Relaxed crystal structures

LiCrMo2O8 (C2/m), relaxed in r2SCAN+U:
{"group": "C2/m", "cell": {"a": 8.651, "b": 5.686, "c": 6.258, "beta": 88.14}, "sites": [["Cr", "2a", 0, 0, 0], ["Li", "2c", 0, 0, 0.5], ["Mo", "4i", 0.3536, 0, 0.2436], ["O", "4i", 0.2237, 0, 0.0327], ["O", "4i", 0.2495, 0, 0.4803], ["O", "8j", 0.4754, 0.2587, 0.2285]]}

LiFeMo2O8 (C2/m), relaxed in r2SCAN+U:
{"group": "C2/m", "cell": {"a": 8.662, "b": 5.731, "c": 6.318, "beta": 88.11}, "sites": [["Fe", "2a", 0, 0, 0], ["Li", "2c", 0, 0, 0.5], ["Mo", "4i", 0.354, 0, 0.2459], ["O", "4i", 0.227, 0, 0.0336], ["O", "4i", 0.2463, 0, 0.4776], ["O", "8j", 0.4747, 0.257, 0.2313]]}

CrMo2O8 (C2/m), relaxed in r2SCAN+U:
{"group": "C2/m", "cell": {"a": 9.645, "b": 5.492, "c": 5.999, "beta": 91.54}, "sites": [["Cr", "2a", 0, 0, 0], ["Mo", "4i", 0.3377, 0, 0.7241], ["O", "4i", 0.1821, 0, 0.8724], ["O", "4i", 0.3075, 0, 0.4429], ["O", "8j", 0.0581, 0.2389, 0.2018]]}

LiMnMo2O8 (P-1), relaxed in r2SCAN+U:
{"group": "P-1", "cell": {"a": 5.167, "b": 5.136, "c": 6.39, "alpha": 87.53, "beta": 90.68, "gamma": 68.14}, "sites": [["Mn", "1a", 0, 0, 0], ["Li", "1b", 0, 0, 0.5], ["Mo", "2i", 0.344, 0.3608, 0.2478], ["O", "2i", 0.2215, 0.2207, 0.0345], ["O", "2i", 0.2459, 0.2468, 0.4776], ["O", "2i", 0.2033, 0.7446, 0.2278], ["O", "2i", 0.7125, 0.2396, 0.2438]]}

LiCrMo2O8 (P2), relaxed in r2SCAN+U:
{"group": "P2", "cell": {"a": 4.607, "b": 5.675, "c": 4.84, "beta": 89.52}, "sites": [["Mo", "1a", 0, 0.185, 0], ["Mo", "1b", 0, 0.8084, 0.5], ["Cr", "1c", 0.5, 0.645, 0], ["Li", "1d", 0.5, 0.3005, 0.5], ["O", "2e", 0.2034, 0.0968, 0.687], ["O", "2e", 0.2358, 0.8771, 0.1808], ["O", "2e", 0.2586, 0.3816, 0.1488], ["O", "2e", 0.2569, 0.6246, 0.6684]]}

LiCrMo2O8 (P2), relaxed in r2SCAN+U:
{"group": "P2", "cell": {"a": 4.604, "b": 5.775, "c": 4.865, "beta": 91.95}, "sites": [["Mo", "1a", 0, 0.185, 0], ["Cr", "1b", 0, 0.8278, 0.5], ["Mo", "1c", 0.5, 0.6732, 0], ["Li", "1d", 0.5, 0.3198, 0.5], ["O", "2e", 0.1948, 0.081, 0.7026], ["O", "2e", 0.2522, 0.8576, 0.1794], ["O", "2e", 0.2643, 0.3693, 0.157], ["O", "2e", 0.2659, 0.6029, 0.6969]]}

LiCrMo2O8 (P2), relaxed in r2SCAN+U:
{"group": "P2", "cell": {"a": 4.524, "b": 5.692, "c": 4.988, "beta": 92.34}, "sites": [["Cr", "1a", 0, 0.17, 0], ["Mo", "1b", 0, 0.9319, 0.5], ["Mo", "1c", 0.5, 0.6258, 0], ["Li", "1d", 0.5, 0.3784, 0.5], ["O", "2e", 0.2254, 0.1504, 0.6768], ["O", "2e", 0.2258, 0.9096, 0.1878], ["O", "2e", 0.2605, 0.4176, 0.1504], ["O", "2e", 0.2728, 0.683, 0.6902]]}

LiCrMo2O8 (P1), relaxed in r2SCAN+U:
{"group": "P1", "cell": {"a": 5.593, "b": 5.718, "c": 4.849, "alpha": 89.51, "beta": 115.43, "gamma": 69.36}, "sites": [["Cr", "1a", 0.5, 0.5, 0], ["Li", "1a", 0.4506, 0.1937, 0.4836], ["Mo", "1a", 0.0357, 0.1736, 0.762], ["Mo", "1a", -0.0282, 0.8143, 0.2418], ["O", "1a", 0.2272, 0.0344, 0.5535], ["O", "1a", 0.7816, 0.9571, 0.4489], ["O", "1a", 0.2145, 0.8184, 0.0314], ["O", "1a", 0.7761, 0.1736, 0.9546], ["O", "1a", 0.2621, 0.3144, 0.0201], ["O", "1a", 0.7484, 0.6727, 0.9985], ["O", "1a", 0.2656, 0.554, 0.5474], ["O", "1a", 0.7398, 0.4222, 0.4549]]}

MnMo2O8 (P-1), relaxed in r2SCAN+U:
{"group": "P-1", "cell": {"a": 4.838, "b": 5.419, "c": 5.669, "alpha": 68.93, "beta": 89.91, "gamma": 64.02}, "sites": [["Mn", "1a", 0, 0, 0], ["Mo", "2i", 0.2473, 0.5334, 0.6802], ["O", "2i", 0.0084, 0.2394, 0.1696], ["O", "2i", 0.0259, 0.2817, 0.6835], ["O", "2i", 0.438, 0.7723, 0.0647], ["O", "2i", 0.4454, 0.7315, 0.5373]]}

LiMnMo2O8 (C2/m), relaxed in r2SCAN+U:
{"group": "C2/m", "cell": {"a": 8.918, "b": 5.665, "c": 6.193, "beta": 86.55}, "sites": [["Mn", "2a", 0, 0, 0], ["Li", "2c", 0, 0, 0.5], ["Mo", "4i", 0.3558, 0, 0.2382], ["O", "4i", 0.2406, 0, 0.023], ["O", "4i", 0.2431, 0, 0.4716], ["O", "8j", 0.4754, 0.2628, 0.2257]]}

LiMnMo2O8 (P1), relaxed in r2SCAN+U:
{"group": "P1", "cell": {"a": 5.803, "b": 5.841, "c": 4.822, "alpha": 90.22, "beta": 115.24, "gamma": 66.06}, "sites": [["Mn", "1a", 0.5, 0.5, 0], ["Li", "1a", 0.444, 0.1744, 0.4915], ["Mo", "1a", 1.0282, 0.1709, 0.7592], ["Mo", "1a", -0.0271, 0.815, 0.2445], ["O", "1a", 0.2239, 0.024, 0.5553], ["O", "1a", 0.7825, 0.9669, 0.4509], ["O", "1a", 0.2115, 0.8092, 0.0308], ["O", "1a", 0.773, 0.1788, 0.9568], ["O", "1a", 0.2402, 0.2955, 0.0236], ["O", "1a", 0.7613, 0.688, 0.9987], ["O", "1a", 0.2686, 0.5431, 0.5576], ["O", "1a", 0.7329, 0.4325, 0.4463]]}
